Relaxed surfaces of AgAsS (Pnma)

Miller indices refer to the conventional cell with roughly a = 12.1 Å, b = 4.0 Å, c = 6.1 Å. A slab's termination, or an adsorbate's site, needn't be the most stable one. Unless it was free, the lattice is the bulk crystal's, which may come from another functional.

A (100) slab (4 Ag, 4 As and 4 S atoms), relaxed in r2SCAN:
12
Lattice="3.8632 0 0 0 6.0476 0 0 0 24.3869" pbc="T T F"
S 0.966 1.687 7.212
Ag 2.897 3.213 7.679
As 2.897 5.303 9.079
As 0.966 0.89 9.274
S 2.897 4.366 11.094
Ag 0.966 2.694 11.153
Ag 2.897 5.718 13.234
S 0.966 1.342 13.292
As 2.897 3.914 15.113
As 0.966 2.279 15.308
Ag 0.966 0.19 16.708
S 2.897 4.71 17.175

A (010) slab (12 Ag, 12 As and 12 S atoms), relaxed in r2SCAN:
36
Lattice="6.0476 0 0 0 12.0294 0 0 0 24.058" pbc="T T F"
S 1.971 4.163 7.175
As 0.726 5.96 7.213
S 1.053 10.178 7.175
As 2.298 11.975 7.213
Ag 0.88 2.037 7.87
Ag 2.143 8.052 7.87
S 4.717 1.756 8.969
S 4.355 7.771 8.969
As 5.259 5.719 9.115
As 3.812 11.734 9.115
Ag 3.376 3.916 9.273
Ag 5.695 9.931 9.273
Ag 0.351 1.928 10.901
Ag 2.673 7.943 10.901
As 2.227 0.096 11.056
As 0.797 6.111 11.056
S 1.723 4.087 11.166
S 1.301 10.102 11.166
S 4.747 1.928 12.892
S 4.325 7.942 12.892
As 5.251 5.918 13.002
As 3.82 11.933 13.002
Ag 3.374 4.086 13.157
Ag 5.697 10.101 13.157
Ag 0.352 2.098 14.785
Ag 2.672 8.113 14.785
As 2.235 0.295 14.943
As 0.788 6.31 14.943
S 1.693 4.259 15.089
S 1.331 10.274 15.089
Ag 3.904 3.978 16.188
Ag 5.167 9.992 16.188
As 3.75 0.054 16.845
As 5.322 6.069 16.845
S 4.994 1.851 16.884
S 4.077 7.866 16.884

A (011) slab (16 Ag, 16 As and 16 S atoms), relaxed in r2SCAN:
48
Lattice="7.1762 0 0 0 12.0294 0 0 0 25.3648" pbc="T T F"
As 5.22 6.229 7.317
As 1.632 11.815 7.317
S 2.109 7.908 7.537
S 5.698 10.136 7.537
S 2.545 1.771 7.776
S 6.133 4.244 7.776
Ag 4.999 2.026 7.983
Ag 1.411 3.988 7.983
As 2.969 6.019 8.252
Ag 6.859 7.992 8.295
Ag 3.271 10.052 8.295
As 6.557 12.025 8.252
Ag 2.924 2.074 10.286
Ag 6.513 3.941 10.286
As 3.234 6.221 10.761
As 6.822 11.823 10.761
S 7.158 7.843 10.855
S 3.57 10.201 10.855
S 0.488 1.831 11.146
S 4.076 4.183 11.146
As 4.408 0.152 11.42
As 0.82 5.863 11.42
Ag 4.768 8.132 11.703
Ag 1.18 9.912 11.703
Ag 0.694 2.118 13.662
Ag 4.282 3.897 13.662
As 1.054 6.166 13.945
As 4.642 11.878 13.945
S 4.974 7.846 14.219
S 1.386 10.198 14.219
S 5.481 1.828 14.51
S 1.893 4.186 14.51
As 2.228 0.206 14.603
As 5.817 5.809 14.603
Ag 2.538 8.089 15.078
Ag 6.126 9.955 15.078
As 2.493 0.005 17.112
Ag 5.779 1.977 17.07
Ag 2.191 4.038 17.07
As 6.082 6.01 17.112
Ag 0.464 8.041 17.382
Ag 4.052 10.003 17.382
S 2.917 7.786 17.589
S 6.505 10.259 17.589
S 3.353 1.893 17.828
S 6.941 4.121 17.828
As 0.242 0.214 18.047
As 3.83 5.801 18.047
